Relaxed structures: Fm-3m NaCl(110) on Fddd BaAu2P4(001)

4 cells of NaCl(110) on 3 of BaAu2P4(001), with [001] along [110]; the film is strained by +1.7% and −1.9% in the plane and +0.1% along its normal. The learned potential PET-MAD placed the film on the substrate, for up to three pairs of terminations. DFT then relaxed up to 6 Å on each side of the interface, with the rest of the substrate held and the rest of the film rigid, and the same atoms of each slab alone.

The interface (30 Au, 15 Ba, 40 Cl, 40 Na and 60 P atoms), relaxed in r2SCAN+rVV10:
185
Lattice="5.5135 0 0 -0.5301 15.772 0 0 0 60.48" pbc="T T F"
Au 1.675 5.246 7.423
Au 3.336 10.503 7.423
Au -0.517 15.761 7.423
P 5.386 2.303 7.627
P 1.831 2.925 7.605
P 1.534 7.561 7.627
P 3.492 8.183 7.605
P 3.195 12.818 7.627
P -0.36 13.44 7.605
Ba 4.431 5.254 9.217
Ba 0.578 10.511 9.217
Ba 2.239 15.769 9.217
P 0.238 1.708 10.97
P 1.428 3.551 10.971
P 1.899 6.966 10.97
P 3.09 8.809 10.971
P 3.561 12.223 10.97
P 4.751 14.066 10.971
Au 3.59 2.629 11.12
Au -0.262 7.886 11.12
Au 1.399 13.144 11.12
Au 2.757 0 12.826
Au 4.418 5.257 12.826
Au 0.566 10.515 12.826
P 0.591 0.924 13.007
P 1.07 4.333 13.007
P 2.252 6.182 13.007
P 2.731 9.591 13.007
P 3.913 11.439 13.007
P 4.393 14.848 13.007
Ba 3.587 2.629 14.718
Ba -0.265 7.886 14.718
Ba 1.396 13.143 14.718
P 1.059 0.285 16.43
P 0.602 4.972 16.43
P 2.72 5.542 16.43
P 2.263 10.23 16.43
P 4.381 10.8 16.43
P 3.924 15.487 16.43
Au 0.831 2.629 16.61
Au 2.492 7.886 16.61
Au 4.153 13.143 16.61
Au 3.587 2.629 18.292
Au -0.265 7.886 18.292
Au 1.396 13.143 18.292
P 3.816 0.285 18.473
P 3.359 4.972 18.473
P -0.036 5.542 18.473
P 5.02 10.23 18.473
P 1.625 10.8 18.473
P 1.167 15.487 18.473
Ba 0.831 2.629 20.184
Ba 2.492 7.886 20.184
Ba 4.153 13.143 20.184
P 3.348 0.924 21.895
P 3.827 4.333 21.895
P 5.009 6.182 21.895
P -0.025 9.591 21.895
P 1.156 11.439 21.895
P 1.636 14.848 21.895
Au 0 0 22.076
Au 1.661 5.257 22.076
Au 3.322 10.515 22.076
Au 0.831 2.629 23.757
Au 2.492 7.886 23.757
Au 4.153 13.143 23.757
P 2.996 1.705 23.938
P 4.178 3.553 23.938
P 4.657 6.962 23.938
P 0.326 8.81 23.938
P 0.805 12.219 23.938
P 1.987 14.067 23.938
Ba 0 0 25.649
Ba 1.661 5.257 25.649
Ba 3.322 10.515 25.649
P 2.528 2.344 27.361
P 4.647 2.914 27.361
P 4.189 7.601 27.361
P 0.794 8.171 27.361
P 0.337 12.858 27.361
P 2.455 13.428 27.361
Au 2.757 0 27.541
Au 4.418 5.257 27.541
Au 0.565 10.515 27.541
Au 1.485 5.266 29.129
Au 3.305 10.541 29.296
Au -0.511 15.718 29.276
P 5.253 2.256 29.384
P 1.81 2.936 29.365
P 1.384 7.592 29.425
P 3.49 8.243 29.397
P 3.214 12.841 29.415
P -0.189 13.398 29.42
Ba 4.143 5.084 30.678
P 2.859 13.203 31.665
P 4.203 8.219 31.771
Au 0.617 13.786 31.99
Ba 2.192 0.978 32.055
Au 0.844 7.274 32.137
P 0.97 4.453 32.515
Ba 1.6 10.386 32.636
P 4.081 14.686 32.649
P 3.004 7.017 33.042
Au 3.093 3.894 33.252
P 5.24 3.054 33.414
Cl 1.534 12.463 35.136
Na 4.281 12.988 35.157
Cl 2.11 0.817 35.256
Na 4.855 0.904 35.375
Cl 1.367 8.949 35.438
Na 4.142 8.613 35.51
Na 4.754 4.974 35.642
Cl 1.968 4.974 35.816
Cl 4.251 10.828 37.23
Na 1.532 14.647 37.203
Na 1.958 2.811 37.34
Na 1.498 10.836 37.344
Cl 4.288 14.689 37.275
Cl 4.713 2.829 37.386
Na 1.712 6.928 37.522
Cl 4.488 6.905 37.517
Cl 1.971 0.863 39.299
Na 4.727 0.901 39.34
Cl 1.521 12.774 39.3
Na 4.277 12.753 39.302
Na 4.558 4.835 39.372
Cl 1.803 4.859 39.419
Cl 1.655 8.889 39.372
Na 4.411 8.887 39.372
Na 1.869 2.904 41.32
Cl 4.626 2.904 41.32
Na 1.737 6.847 41.32
Cl 4.494 6.847 41.32
Na 1.604 10.79 41.32
Cl 4.361 10.79 41.32
Na 1.472 14.733 41.32
Cl 4.228 14.733 41.32
Cl 1.935 0.933 43.285
Na 4.692 0.933 43.285
Cl 1.803 4.876 43.285
Na 4.56 4.876 43.285
Cl 1.67 8.819 43.285
Na 4.427 8.819 43.285
Cl 1.538 12.762 43.285
Na 4.295 12.762 43.285
Na 1.869 2.904 45.249
Cl 4.626 2.904 45.249
Na 1.737 6.847 45.249
Cl 4.494 6.847 45.249
Na 1.604 10.79 45.249
Cl 4.361 10.79 45.249
Na 1.472 14.733 45.249
Cl 4.228 14.733 45.249
Cl 1.935 0.933 47.213
Na 4.692 0.933 47.213
Cl 1.803 4.876 47.213
Na 4.56 4.876 47.213
Cl 1.67 8.819 47.213
Na 4.427 8.819 47.213
Cl 1.538 12.762 47.213
Na 4.295 12.762 47.213
Na 1.867 2.905 49.146
Na 1.735 6.848 49.146
Na 1.602 10.791 49.146
Na 1.47 14.734 49.146
Cl 4.626 2.904 49.194
Cl 4.494 6.846 49.194
Cl 4.361 10.789 49.194
Cl 4.229 14.732 49.194
Cl 1.937 0.933 51.117
Cl 1.805 4.876 51.117
Cl 1.672 8.819 51.117
Cl 1.54 12.762 51.117
Na 4.696 0.935 51.213
Na 4.564 4.879 51.213
Na 4.431 8.822 51.213
Na 4.299 12.765 51.213
Na 1.87 2.902 52.927
Na 1.737 6.845 52.927
Na 1.605 10.788 52.927
Na 1.472 14.731 52.927
Cl 4.629 2.904 53.132
Cl 4.496 6.847 53.132
Cl 4.364 10.79 53.132
Cl 4.231 14.733 53.132

The strained slab of Fm-3m NaCl(110) alone (40 Cl and 40 Na atoms), relaxed in r2SCAN+rVV10:
80
Lattice="5.5135 0 0 -0.5301 15.772 0 0 0 32" pbc="T T F"
Cl 1.932 0.906 7.13
Cl 1.798 4.854 7.137
Cl 1.667 8.796 7.14
Cl 1.537 12.738 7.133
Na 4.685 0.909 7.335
Na 4.552 4.856 7.339
Na 4.434 8.793 7.337
Na 4.29 12.74 7.331
Na 1.866 2.877 9.041
Na 1.734 6.826 9.049
Na 1.472 14.712 9.046
Cl 4.622 2.882 9.149
Na 1.607 10.772 9.052
Cl 4.49 6.828 9.155
Cl 4.359 10.771 9.15
Cl 4.226 14.711 9.15
Cl 1.933 0.909 11.078
Na 4.689 0.912 11.126
Cl 1.8 4.853 11.082
Na 4.56 4.854 11.13
Cl 1.671 8.795 11.081
Na 4.424 8.801 11.13
Cl 1.537 12.741 11.083
Na 4.296 12.739 11.128
Na 1.866 2.882 13.058
Cl 4.623 2.882 13.058
Na 1.734 6.825 13.058
Cl 4.49 6.825 13.058
Na 1.601 10.768 13.058
Cl 4.358 10.768 13.058
Na 1.469 14.711 13.058
Cl 4.225 14.711 13.058
Cl 1.932 0.911 15.022
Na 4.689 0.911 15.022
Cl 1.8 4.854 15.022
Na 4.557 4.854 15.022
Cl 1.667 8.797 15.022
Na 4.424 8.797 15.022
Cl 1.535 12.74 15.022
Na 4.292 12.74 15.022
Na 1.866 2.882 16.987
Cl 4.623 2.882 16.987
Na 1.734 6.825 16.987
Cl 4.49 6.825 16.987
Na 1.601 10.768 16.987
Cl 4.358 10.768 16.987
Na 1.469 14.711 16.987
Cl 4.225 14.711 16.987
Cl 1.932 0.911 18.951
Na 4.689 0.911 18.951
Cl 1.8 4.854 18.951
Na 4.557 4.854 18.951
Cl 1.667 8.797 18.951
Na 4.424 8.797 18.951
Cl 1.535 12.74 18.951
Na 4.292 12.74 18.951
Na 1.864 2.883 20.884
Cl 4.623 2.882 20.932
Na 1.732 6.826 20.884
Cl 4.491 6.825 20.932
Na 1.599 10.769 20.884
Cl 4.358 10.767 20.932
Na 1.467 14.712 20.884
Cl 4.226 14.71 20.932
Cl 1.934 0.911 22.855
Cl 1.802 4.854 22.855
Cl 1.669 8.797 22.855
Cl 1.537 12.74 22.855
Na 4.693 0.914 22.951
Na 4.561 4.857 22.951
Na 4.428 8.8 22.951
Na 4.296 12.743 22.951
Na 1.867 2.88 24.664
Na 1.734 6.823 24.664
Na 1.602 10.766 24.664
Na 1.469 14.709 24.664
Cl 4.626 2.882 24.87
Cl 4.493 6.825 24.87
Cl 4.361 10.768 24.87
Cl 4.228 14.711 24.87
